Relaxed surfaces of C11F7 (C2/m)

Miller indices refer to the conventional cell with roughly a = 9.0 Å, b = 7.7 Å, c = 13.3 Å, beta = 99.0°. A slab's termination, or an adsorbate's site, needn't be the most stable one. Unless it was free, the lattice is the bulk crystal's, which may come from another functional.

A (203) slab (88 C and 56 F atoms), relaxed in r2SCAN+rVV10:
144
Lattice="7.59 0 0 -3.795 20.1773 0 0 0 21.7606" pbc="T T F"
C 3.795 15.309 6.642
C -2.599 16.039 6.636
C 2.599 16.039 6.636
C -2.59 17.421 6.605
C 2.59 17.421 6.605
F -1.444 18.092 6.603
F 1.444 18.092 6.603
C 3.795 18.112 6.581
F 3.795 19.437 6.551
F 1.438 4.37 6.732
F 6.152 4.37 6.732
C 3.795 4.451 6.733
C 3.795 5.852 6.698
C 3.795 7.062 6.683
F -1.439 8.539 6.676
F 1.439 8.539 6.676
C 3.795 8.461 6.672
C 2.597 9.191 6.671
C 4.993 9.191 6.671
C 2.598 10.568 6.665
C 4.992 10.568 6.665
F -1.439 11.22 6.664
F 1.439 11.22 6.664
C 3.795 11.298 6.661
C 3.795 12.698 6.661
C 3.795 13.908 6.659
F -1.437 15.394 6.657
F 1.437 15.394 6.657
C 2.591 2.343 6.829
C 4.999 2.343 6.829
C 2.598 3.724 6.763
C 4.992 3.724 6.763
F 3.795 0.331 6.948
F 1.445 1.671 6.851
C 3.795 1.652 6.871
F 6.145 1.671 6.851
C 0 14.678 9.338
F 0 16.003 9.289
C 0 9.265 9.442
C 0 10.475 9.436
C 0 11.877 9.419
F 2.357 11.958 9.435
F 5.233 11.958 9.435
C -1.195 12.606 9.409
C 1.195 12.606 9.409
C -1.204 13.987 9.371
C 1.204 13.987 9.371
F -2.349 14.662 9.371
F 2.349 14.662 9.371
F 2.357 0.936 9.549
F 5.233 0.936 9.549
C 0 2.418 9.538
C 0 3.628 9.52
C 0 5.028 9.5
F 2.356 5.105 9.494
F 5.234 5.105 9.494
C 1.196 5.758 9.487
C 6.394 5.758 9.487
C -1.196 7.135 9.463
C 1.196 7.135 9.463
F 2.356 7.789 9.451
F 5.234 7.789 9.451
C 0 7.865 9.453
C 1.195 0.288 9.581
C 6.395 0.288 9.581
C 0 1.017 9.566
F -1.446 18.409 9.628
F 1.446 18.409 9.628
C -2.591 19.084 9.627
C 2.591 19.084 9.627
F 3.795 17.068 9.716
C 3.795 18.393 9.665
F 3.795 12.567 12.044
C 2.591 10.551 12.133
C 4.999 10.551 12.133
F -1.446 11.226 12.133
F 1.446 11.226 12.133
C 3.795 11.242 12.096
C 3.795 5.829 12.24
C 3.795 7.04 12.223
C 3.795 8.441 12.195
F -1.438 8.522 12.212
F 1.438 8.522 12.212
C 2.6 9.17 12.18
C 4.99 9.17 12.18
C 3.795 0.193 12.318
C 3.795 1.592 12.307
F 1.439 1.669 12.31
F 6.151 1.669 12.31
C 2.599 2.323 12.298
C 4.991 2.323 12.298
C 2.599 3.699 12.273
C 4.991 3.699 12.273
F 1.439 4.353 12.266
C 3.795 4.43 12.26
F 6.151 4.353 12.266
F -2.357 17.677 12.326
F 2.357 17.677 12.326
C 0 17.758 12.341
C 0 19.16 12.324
F -2.349 14.973 12.39
C 0 14.957 12.423
F 2.349 14.973 12.39
C -1.204 15.648 12.389
C 1.204 15.648 12.389
C -1.195 17.029 12.351
C 1.195 17.029 12.351
F 0 13.632 12.472
F 0 9.127 14.813
C -1.204 7.114 14.931
C 1.204 7.114 14.931
C 0 7.806 14.889
F 2.35 7.786 14.91
F 5.24 7.786 14.91
C 0 5.006 15.028
F 2.357 5.088 15.029
F 5.233 5.088 15.029
C 1.197 5.734 14.998
C 6.393 5.734 14.998
C 1.198 0.267 15.089
C 6.393 0.267 15.089
F 2.356 0.918 15.085
F 5.234 0.918 15.085
C 0 0.997 15.089
C 0 2.396 15.078
C 0 3.606 15.062
C 2.599 13.596 15.125
C 4.991 13.596 15.125
F -1.437 14.241 15.103
F 1.437 14.241 15.103
C 3.795 14.326 15.118
C 3.795 15.727 15.101
C 3.795 16.937 15.099
C 3.795 18.337 15.099
F -1.439 18.415 15.097
F 1.439 18.415 15.097
C -2.598 19.067 15.095
C 2.598 19.067 15.095
F 3.795 10.198 15.21
F -1.444 11.543 15.158
F 1.444 11.543 15.158
C 3.795 11.523 15.179
C 2.59 12.214 15.156
C 5.001 12.214 15.156

A (112) slab (66 C and 42 F atoms), relaxed in r2SCAN+rVV10:
108
Lattice="5.8198 0 0 3.6077 18.2386 0 0 0 24.9304" pbc="T T F"
F 3.723 2.599 6.47
F 5.335 4.759 6.676
C 4.873 2.516 7.132
F 2.006 8.103 7.054
C 5.705 3.615 7.242
F 3.598 10.244 7.305
F 4.437 0.264 7.637
C 5.241 1.313 7.721
C 3.142 7.993 7.738
F 6.097 13.575 7.686
C 1.102 3.549 7.934
C 3.961 9.094 7.867
F 7.751 15.701 7.869
C 1.934 4.67 8.06
C 2.652 5.638 8.178
C 3.481 6.758 8.31
C 0.63 1.209 8.399
C 7.242 13.451 8.35
C 8.082 14.547 8.435
C 1.45 2.316 8.502
C 5.167 9.028 8.578
C 5.999 10.147 8.714
C 6.724 11.11 8.83
F 0.983 0.05 8.943
C 7.568 12.224 8.942
C 4.689 6.693 9.021
C 3.462 14.436 9.128
F 2.601 2.201 9.159
C 5.506 7.794 9.151
F 4.276 15.478 9.216
F 5.052 5.54 9.578
C 2.958 12.154 9.647
C 3.806 13.239 9.746
F 6.645 7.685 9.833
F 3.306 11.012 10.235
F 4.944 13.157 10.427
F 6.481 16.713 10.481
F 4.504 0.624 10.676
F 1.142 3.964 11.091
C 7.623 16.63 11.154
C 8.468 17.719 11.255
F 2.724 6.116 11.356
F 7.165 14.386 11.677
C 2.285 3.856 11.767
F 5.198 9.459 11.752
C 7.977 15.431 11.759
C 3.096 4.96 11.903
C 3.863 17.648 11.949
F 6.842 11.597 11.95
C 1.094 0.526 12.069
C 1.811 1.495 12.185
C 2.636 2.618 12.324
C 6.35 9.336 12.406
C 3.366 15.318 12.435
C 7.184 10.434 12.496
C 4.2 16.416 12.525
C 4.307 4.896 12.607
C 5.132 6.019 12.745
C 5.848 6.988 12.862
C 3.847 2.553 13.027
C 6.687 8.105 12.982
F 3.708 14.155 12.98
C 4.658 3.658 13.164
C 2.573 10.322 13.171
F 5.352 16.294 13.179
F 3.385 11.366 13.253
F 4.219 1.398 13.574
C 2.082 8.033 13.676
F 5.8 3.55 13.839
C 2.927 9.122 13.776
F 2.439 6.89 14.254
F 4.069 9.039 14.45
F 5.606 12.595 14.504
F 7.244 14.74 14.695
F 3.906 18.067 15.098
C 6.744 12.513 15.185
C 7.592 13.599 15.284
F 1.89 1.974 15.353
F 6.274 10.274 15.715
F 4.341 5.313 15.771
C 7.088 11.316 15.802
C 5.044 17.959 15.78
C 2.254 0.82 15.91
F 5.959 7.464 15.988
C 2.982 13.529 15.989
C 3.826 14.643 16.101
C 4.551 15.605 16.216
C 5.493 5.198 16.429
C 5.383 16.724 16.352
C 6.313 6.305 16.532
C 2.468 11.206 16.495
C 3.461 0.755 16.621
C 3.308 12.302 16.58
C 4.291 1.876 16.753
C 5.008 2.844 16.871
C 5.841 3.965 16.997
F 2.799 10.051 17.061
C 6.589 16.659 17.063
C 1.702 6.201 17.21
F 4.453 12.177 17.244
C 7.409 17.76 17.193
F 2.506 7.25 17.293
F 6.952 15.508 17.626
C 1.237 3.899 17.689
C 2.069 4.998 17.798
F 8.544 17.649 17.877
F 1.608 2.755 18.255
F 3.22 4.915 18.461

A (001) slab (22 C and 14 F atoms), relaxed in r2SCAN+rVV10:
36
Lattice="5.8198 0 0 -0.8704 5.7543 0 0 0 24.6987" pbc="T T F"
F -0.374 5.327 6.45
C 5.512 0.265 7.245
F 1.202 2.068 7.241
F 3.085 4.256 7.241
C 0.057 1.539 7.661
C 3.436 5.468 7.661
C 3.484 0.433 8.508
C 5.043 2.244 8.508
F -0.412 3.464 8.897
F 1.463 5.644 8.897
C 3.829 1.712 8.961
C 2.995 2.429 9.831
C 2.277 3.047 10.585
F -0.135 2.013 11.513
C 1.449 3.759 11.462
F 2.939 5.587 11.513
C 0.236 3.225 11.92
C 1.796 5.039 11.92
C -0.58 3.927 12.779
C 0.979 5.74 12.779
F 2.221 1.199 13.186
F 4.096 3.379 13.186
C -0.233 5.206 13.236
C 5.629 0.164 14.114
C 4.91 0.782 14.867
C 4.077 1.499 15.738
F -0.247 3.322 15.801
F 1.628 5.502 15.801
C 2.863 0.967 16.191
C 4.421 2.779 16.191
C 2.029 1.672 17.038
C 3.599 3.498 17.038
F 0.884 1.144 17.458
C 2.394 2.947 17.454
F 3.95 4.709 17.458
F 1.589 3.639 18.248

A (201) slab (66 C and 42 F atoms), relaxed in r2SCAN+rVV10:
108
Lattice="7.59 0 0 -3.795 14.4195 0 0 0 28.5195" pbc="T T F"
F 0 2.68 7.151
C 0 1.408 7.521
F 2.353 1.383 7.529
F 5.237 1.383 7.529
C 1.205 0.741 7.712
C 6.385 0.741 7.712
C -2.6 13.832 8.093
C 2.6 13.832 8.093
C 3.795 13.131 8.306
F -1.437 13.216 8.285
F 1.437 13.216 8.285
C 3.795 11.809 8.775
C 3.795 10.684 9.222
F -1.438 9.316 9.794
F 1.438 9.316 9.794
C 3.795 9.389 9.757
C 2.598 8.716 10.047
C 4.992 8.716 10.047
F 3.795 0.361 10.453
C 2.598 7.449 10.589
C 4.992 7.449 10.589
F -1.438 6.852 10.846
F 1.438 6.852 10.846
C 3.795 6.775 10.874
F -2.35 13.567 11.039
C 0 13.569 10.997
F 2.35 13.567 11.039
C -1.204 12.939 11.284
C 1.204 12.939 11.284
C 3.795 5.488 11.426
C -1.195 11.666 11.824
C 1.195 11.666 11.824
C 3.795 4.377 11.907
C 0 10.992 12.103
F -2.357 11.073 12.083
F 2.357 11.073 12.083
F 1.438 3.018 12.509
F 6.153 3.018 12.509
C 3.795 3.1 12.486
C 0 9.701 12.652
C 2.598 2.441 12.799
C 4.992 2.441 12.799
C 0 8.589 13.131
C 2.591 1.201 13.408
C 4.999 1.201 13.408
F 1.447 0.582 13.684
C 3.795 0.585 13.725
F 6.143 0.582 13.684
F 2.356 7.234 13.72
F 5.234 7.234 13.72
C 0 7.304 13.687
C -1.196 6.635 13.982
C 1.196 6.635 13.982
F 3.795 12.615 14.209
F 0 13.815 14.31
C -1.196 5.375 14.538
C 1.196 5.375 14.538
C 0 4.706 14.832
F 2.356 4.776 14.8
F 5.234 4.776 14.8
F -1.447 11.428 14.836
F 1.447 11.428 14.836
C 3.795 11.425 14.794
C -2.591 10.809 15.111
C 2.591 10.809 15.111
C 0 3.421 15.389
C 2.598 9.569 15.721
C 4.992 9.569 15.721
C 0 2.309 15.868
C 3.795 8.91 16.034
F -1.438 8.992 16.01
F 1.438 8.992 16.01
F 2.357 0.937 16.436
F 5.233 0.937 16.436
C 0 1.018 16.416
C 3.795 7.633 16.612
C 1.195 0.344 16.696
C 6.395 0.344 16.696
C 3.795 6.522 17.093
C -2.591 13.491 17.235
C 2.591 13.491 17.235
F -1.445 12.862 17.48
F 1.445 12.862 17.48
C 3.795 12.861 17.522
C 3.795 5.235 17.646
F 1.438 5.158 17.673
F 6.152 5.158 17.673
C 2.598 4.561 17.93
C 4.992 4.561 17.93
F 3.795 11.649 18.066
C 2.598 3.294 18.473
C 4.992 3.294 18.473
F 1.438 2.694 18.726
F 6.152 2.694 18.726
C 3.795 2.621 18.762
C 3.795 1.326 19.298
C 3.795 0.201 19.745
F -2.358 13.214 20.234
F 2.358 13.214 20.234
C 0 13.298 20.214
C -1.195 12.598 20.426
C 1.195 12.598 20.426
C -1.205 11.269 20.808
C 1.205 11.269 20.808
F -2.353 10.627 20.99
C 0 10.602 20.998
F 2.353 10.627 20.99
F 0 9.33 21.368

A (111) slab (66 C and 42 F atoms), relaxed in r2SCAN+rVV10:
108
Lattice="5.8198 0 0 2.7373 14.6571 0 0 0 28.2488" pbc="T T F"
F 4.125 0.153 6.446
F 5.215 12.707 6.838
C 7.198 13.848 7.297
F 2.725 9.375 7.383
C 6.361 12.766 7.508
F 6.963 7.24 7.73
F 0.653 0.302 7.798
C 8.399 13.928 7.992
C 3.096 8.421 8.234
F 4.491 3.914 8.287
C 2.282 7.323 8.412
C 6.692 11.74 8.403
C 5.851 10.635 8.596
F 2.864 1.794 8.709
C 5.133 9.673 8.752
C 4.306 8.556 8.929
C 2.928 12.939 8.904
C 7.903 11.863 9.098
C 4.853 2.98 9.157
C 2.629 6.293 9.297
C 4.011 1.905 9.372
C 1.803 5.177 9.482
C 1.088 4.213 9.642
F 4.066 13.044 9.581
C 6.072 3.105 9.838
C 4.652 7.525 9.815
C 3.838 6.428 9.994
F 2.435 10.922 9.969
C 4.371 0.921 10.283
F 5.793 7.61 10.496
F 6.301 14.549 10.496
C 0.594 2.083 10.734
F 4.207 5.473 10.845
C 5.583 1.002 10.957
F 1.748 2.15 11.392
F 5.967 11.94 11.471
F 0.112 0.036 11.8
F 4.33 9.823 11.862
C 6.314 10.968 12.309
F 1.863 6.499 12.397
C 5.484 9.885 12.522
F 6.09 4.367 12.749
F 2.514 12.075 12.778
C 7.526 11.045 12.985
C 2.231 5.542 13.246
F 3.619 1.051 13.29
C 1.413 4.448 13.428
C 5.826 8.856 13.408
C 4.989 7.748 13.599
F 4.73 13.584 13.691
C 4.272 6.785 13.757
C 3.443 5.671 13.938
C 2.065 10.055 13.891
C 7.042 8.978 14.092
C 3.979 0.109 14.157
C 1.759 3.416 14.311
C 5.874 13.689 14.358
C 0.93 2.302 14.492
C 6.033 1.339 14.649
F 3.209 10.161 14.558
C 5.195 0.231 14.841
C 3.788 4.639 14.821
C 2.971 3.545 15.003
F 1.583 8.036 14.959
C 6.233 12.699 15.264
F 4.931 4.72 15.5
F 5.425 11.669 15.471
C 8.275 13.859 15.727
F 3.339 2.588 15.852
C 7.444 12.776 15.94
F 5.09 9.052 16.449
F 3.609 13.921 16.387
F 7.792 11.805 16.778
F 3.453 6.937 16.857
C 5.438 8.086 17.292
F 0.994 3.614 17.403
C 4.608 7.004 17.515
F 5.229 1.478 17.753
F 7.458 9.196 17.753
C 6.651 8.166 17.966
C 1.363 2.659 18.255
F 5.504 12.823 18.28
C 0.55 1.563 18.434
C 4.95 5.982 18.41
C 4.113 4.874 18.606
F 3.873 10.7 18.668
C 3.399 3.911 18.767
C 7.011 7.182 18.877
C 2.573 2.795 18.952
C 6.168 6.107 19.091
C 5.856 11.881 19.151
C 0.896 0.531 19.319
C 5.011 10.805 19.345
F 2.338 7.293 19.54
C 2.806 14.072 19.496
C 7.908 13.109 19.653
C 2.92 1.764 19.837
C 7.067 12.004 19.846
C 2.106 0.666 20.015
F 6.53 5.173 19.962
C 5.36 9.816 20.257
F 4.059 1.847 20.519
F 4.549 8.785 20.451
C 7.398 10.978 20.741
F 5.214 14.369 20.866
C 6.561 9.896 20.951
F 2.724 11.038 21.411
F 6.896 8.934 21.803

A (021) slab (88 C and 56 F atoms), relaxed in r2SCAN+rVV10:
144
Lattice="8.8245 0 0 -1.9497 13.2311 0 0 0 31.3383" pbc="T T F"
F 0.194 5.998 6.609
F 2.341 7.575 7.032
F 5.774 9.939 7.705
C 0.801 5.995 7.789
C 1.903 6.803 8.016
F -0.943 11.517 8.181
F 8.099 4.403 8.602
C 0.33 5.175 8.806
F 4.429 0.639 8.92
C 6.295 9.972 8.925
C -1.442 10.787 9.171
C 2.557 6.821 9.256
F 6.607 2.152 9.43
C 3.669 7.643 9.489
C 4.627 8.353 9.694
C 5.731 9.181 9.937
C 0.958 5.168 10.047
F 4.848 4.707 10.087
C 4.907 0.689 10.156
C 2.049 5.987 10.261
C 6.027 1.465 10.406
C -0.856 10.858 10.443
F 6.983 6.292 10.589
C 0.248 11.682 10.698
C 1.208 12.386 10.917
F 0.494 4.385 11.015
C 6.319 9.255 11.209
C 2.328 13.19 11.174
C 5.362 4.773 11.311
F 1.391 8.778 11.365
F 2.625 5.986 11.463
C -1.423 10.067 11.455
C 6.457 5.573 11.578
C 6.54 1.533 11.695
F 7.607 2.279 11.944
F 3.494 10.375 11.851
F 3.731 3.273 12.094
F 5.815 8.52 12.201
C 4.792 4.03 12.337
C 4.821 0.055 12.462
C 1.907 8.824 12.592
F 6.756 12.848 12.585
C 5.931 0.832 12.729
F -0.9 10.107 12.68
C 2.985 9.644 12.841
C 7.023 5.649 12.857
F 2.037 1.185 13.053
C -0.699 6.475 13.12
C 0.247 7.196 13.345
F 2.311 12.607 13.46
C 5.338 4.068 13.615
C 1.34 8.034 13.601
F 0.401 3.605 13.788
C -1.539 12.883 13.806
C 6.438 4.867 13.862
C 1.516 0.45 14.03
F 6.424 0.92 13.96
C 3.561 9.729 14.117
F 2.563 5.166 14.236
C 4.655 10.567 14.369
F 4.801 3.329 14.58
C 5.603 11.289 14.583
C 6.711 12.113 14.826
C 1.916 8.119 14.877
C 0.934 3.68 15.002
F 5.831 7.675 14.984
F 6.949 4.891 15.09
C 2.992 8.941 15.127
C 2.043 4.469 15.242
C 2.087 0.488 15.296
F 3.154 1.241 15.517
F -0.896 9.278 15.47
F 8.133 2.194 15.821
F 1.409 7.388 15.868
C 0.376 2.947 16.042
C -1.53 12.197 16.096
C 6.345 7.724 16.211
F 2.388 11.774 16.248
C -0.421 12.986 16.336
F 3.506 8.99 16.355
C 2.626 4.552 16.513
C 7.421 8.546 16.461
F 6.486 0.105 16.759
C 3.734 5.377 16.756
C 4.682 6.099 16.969
F 6.775 11.5 17.103
C 5.776 6.936 17.222
C 0.946 2.985 17.309
F 4.863 2.515 17.378
C 2.052 3.782 17.532
C 2.899 11.798 17.476
F 0.112 13.06 17.55
C -0.828 8.632 17.737
C 3.999 12.598 17.724
F 7.026 4.059 17.878
C 0.265 9.47 17.993
C 1.212 10.191 18.218
F 0.425 2.25 18.286
C 6.352 7.022 18.497
C 2.314 11.017 18.481
C 5.356 2.602 18.609
F 1.413 6.558 18.659
C 7.43 7.841 18.746
F 2.581 3.818 18.753
C 6.466 3.379 18.876
C 4.545 12.635 19.001
F 3.522 8.145 19.138
F 7.556 0.162 19.244
F 3.68 1.156 19.394
F 5.844 6.29 19.488
C 4.747 1.902 19.644
C 2.88 11.092 19.76
C 1.935 6.598 19.884
F 6.713 10.68 19.876
F -0.878 7.887 19.973
C 3.975 11.892 20.027
C 3.018 7.411 20.129
C 7.009 3.475 20.165
F 0.018 12.281 20.323
C 8.129 4.279 20.421
C 0.264 4.984 20.64
F 2.354 10.374 20.749
C 5.26 1.97 20.933
C 1.369 5.807 20.895
C -1.536 10.678 21.077
C 6.38 2.746 21.183
C -0.445 11.497 21.292
F 4.489 11.959 21.251
C 3.606 7.485 21.401
C 4.71 8.312 21.644
C 5.668 9.022 21.85
F 4.68 1.282 21.909
C 6.78 9.844 22.083
C 1.955 5.879 22.168
F 6.858 2.796 22.418
C 3.042 6.693 22.413
C 0.183 11.491 22.532
F 1.239 12.262 22.737
F 1.456 5.149 23.157
C -1.39 9.863 23.322
C -0.288 10.67 23.549
F 3.563 6.727 23.634
F 6.996 9.09 24.306
F 0.319 10.667 24.729
